K2ScBO4 (F-43m)

K2ScBO4 was derived from Rb2AlBO4 (F-43m; itself a randomly generated crystal) by replacing Rb by K, then replacing Al by Sc.

r2SCAN: meta-GGA DFT (our DFT code), gave the structure
HSEsol: hybrid DFT (VASP), at the r2SCAN geometry
PBEsol: plane-wave DFT (our DFT code), relaxed for itself
SevenNet-l3i5: machine-learned potential, relaxed for itself

Computing times, on virtual CPUs of a shared Intel Xeon (Granite Rapids) server
Method | k-points | One run
r2SCAN (our DFT code) | 6×6×6 | 40 s on 1 CPU
r2SCAN (VASP) | 6×6×6 | not given
PBEsol (our DFT code) | 6×6×6 | 16 s on 1 CPU
revTPSS (VASP) | 6×6×6 | not given
HSEsol (VASP) | 3×3×3 | not given
SevenNet-l3i5 | n/a | under 1 s on 1 CPU
One run is the wall time to compute the 8-atom cell from scratch, at fixed geometry with those k-points, plus any analysis of its bands, orbitals and charges, which differs between methods.

A machine-learned potential finds that this structure, once disturbed, distorts and gains at least 33 meV per atom.

The crystal is cubic (F-43m). Its primitive cell in fractional coordinates:
a, b, c = 5.548, 5.548, 5.548 Å; α, β, γ = 60°, 60°, 60°
B 0 0 0
O 0.1084 0.1084 0.1084
O 0.1084 0.1084 0.6749
O 0.6749 0.1084 0.1084
O 0.1084 0.6749 0.1084
Sc 0.25 0.25 0.25
K 0.5 0.5 0.5
K 0.75 0.75 0.75

Property | Method and value
Band gap (eV) | r2SCAN gives 3.62, HSEsol gives 4.35, PBEsol gives 2.92
Formation energy (eV/atom) | r2SCAN gives −2.572, PBEsol gives −2.434, SevenNet-l3i5 gives −2.397
Volume per atom (Å³) | r2SCAN gives 15.10, PBEsol gives 15.03, SevenNet-l3i5 gives 15.34
Harmonic-mean electron mass (m_e) | r2SCAN gives 0.471, PBEsol gives 0.462
Long-wavelength refractive index | PBEsol gives 1.77
Highest TO phonon at Γ (cm⁻¹) | PBEsol gives 979, SevenNet-l3i5 gives 982

In r2SCAN the gap is nearly direct; the valence edge is mainly O p.

At 0 K, r2SCAN finds it unstable against strain.